Relaxed structures: Imma BaAg2(011) on Fm-3m Pd(111)

2 cells of BaAg2(011) on 8 of Pd(111), with [100] along [1-21]; the film is strained by −3.6% and −4.7% in the plane and +4.5% along its normal. The learned potential PET-MAD placed the film on the substrate, for up to three pairs of terminations. DFT then relaxed up to 6 Å on each side of the interface, with the rest of the substrate held and the rest of the film rigid, and the same atoms of each slab alone.

The interface (16 Ag, 8 Ba and 48 Pd atoms), relaxed in r2SCAN+rVV10:
72
Lattice="0 4.7731 0 -11.023 0 0 0 0 38.4" pbc="T T F"
Pd -9.642 0.795 7.547
Pd -6.887 0.795 7.547
Pd -4.131 0.795 7.547
Pd -1.375 0.795 7.547
Pd -11.02 3.182 7.547
Pd -8.265 3.182 7.547
Pd -5.509 3.182 7.547
Pd -2.753 3.182 7.547
Pd -8.266 1.588 9.802
Pd -5.511 1.588 9.802
Pd -2.755 1.588 9.802
Pd 0.001 1.588 9.802
Pd -9.644 3.974 9.802
Pd -6.888 3.974 9.802
Pd -4.133 3.974 9.802
Pd -1.377 3.974 9.802
Pd -8.267 0 12.029
Pd -5.512 0 12.029
Pd -2.756 0 12.029
Pd 0 0 12.029
Pd -9.645 2.387 12.029
Pd -6.889 2.387 12.029
Pd -4.134 2.387 12.029
Pd -1.378 2.387 12.029
Pd -9.641 0.801 14.263
Pd -6.888 0.808 14.257
Pd -4.133 0.81 14.253
Pd -1.379 0.801 14.261
Pd -8.264 3.188 14.261
Pd -5.511 3.197 14.254
Pd -2.755 3.192 14.258
Pd -0.001 3.188 14.26
Pd -11.013 1.576 16.493
Pd -8.257 1.591 16.514
Pd -5.507 1.626 16.484
Pd -2.757 1.611 16.493
Pd -9.646 3.959 16.492
Pd -6.887 4.007 16.492
Pd -4.13 4.004 16.489
Pd -1.387 3.98 16.509
Pd -5.521 0.094 18.738
Pd -2.779 0.052 18.782
Pd -9.63 2.334 18.784
Pd -1.365 2.34 18.764
Pd -6.87 2.435 18.756
Pd -4.112 2.458 18.77
Pd -8.285 4.725 18.792
Pd 0.001 4.696 18.751
Ag -10.994 1.322 21.006
Ag -5.479 3.462 20.989
Ag -4.266 1.079 21.137
Ag -9.78 3.705 21.155
Ba -7.612 1.201 21.364
Ba -2.098 3.588 21.363
Ag -2.955 1.196 23.63
Ag -8.464 3.582 23.639
Ba -10.706 1.193 24.438
Ba -5.194 3.583 24.433
Ag -7.457 1.198 24.864
Ag -1.947 3.578 24.862
Ba -2.721 1.193 27.169
Ba -8.232 3.579 27.169
Ag -6 1.197 27.28
Ag -0.489 3.583 27.28
Ag -10.465 1.197 28.342
Ag -4.954 3.584 28.342
Ag -7.985 1.194 29.62
Ag -2.473 3.58 29.62
Ag -1.399 1.191 30.373
Ag -6.91 3.578 30.373
Ba -4.705 1.193 30.88
Ba -10.216 3.579 30.88

The strained slab of Imma BaAg2(011) alone (16 Ag and 8 Ba atoms), relaxed in r2SCAN+rVV10:
24
Lattice="0 4.7731 0 -11.023 0 0 0 0 23.04" pbc="T T F"
Ba -8.566 1.187 6.595
Ba -3.051 3.573 6.594
Ag -0.837 1.186 7.049
Ag -6.349 3.573 7.05
Ag -5.297 1.187 7.863
Ag -10.812 3.573 7.866
Ag -2.804 1.188 9.107
Ag -8.317 3.575 9.106
Ag -7.301 1.188 10.237
Ag -1.79 3.575 10.238
Ba -10.583 1.188 10.303
Ba -5.072 3.575 10.303
Ba -2.695 1.187 12.718
Ba -8.206 3.574 12.718
Ag -5.974 1.191 12.829
Ag -0.463 3.578 12.829
Ag -10.439 1.192 13.891
Ag -4.928 3.578 13.891
Ag -7.959 1.188 15.169
Ag -2.447 3.575 15.169
Ag -1.373 1.186 15.922
Ag -6.884 3.572 15.922
Ba -4.678 1.187 16.429
Ba -10.19 3.574 16.429
